Relaxed crystal structures

NaAg(CN)2 (C2/c), relaxed in HSE06:
{"group": "C2/c", "cell": {"a": 6.607, "b": 3.772, "c": 17.955, "beta": 86.75}, "sites": [["Na", "4e", 0, 0.6613, 0.25], ["Ag", "4c", 0.25, 0.25, 0], ["C", "8f", 0.2025, 0.1871, 0.1128], ["N", "8f", 0.1772, 0.1554, 0.1768]]}

BeCN2 (P42/mmc), relaxed in HSE06:
{"group": "P4_2/mmc", "cell": {"a": 2.967, "c": 8.588}, "sites": [["Be", "2e", 0, 0, 0.25], ["C", "2c", 0, 0.5, 0], ["N", "4i", 0, 0.5, 0.1415]]}
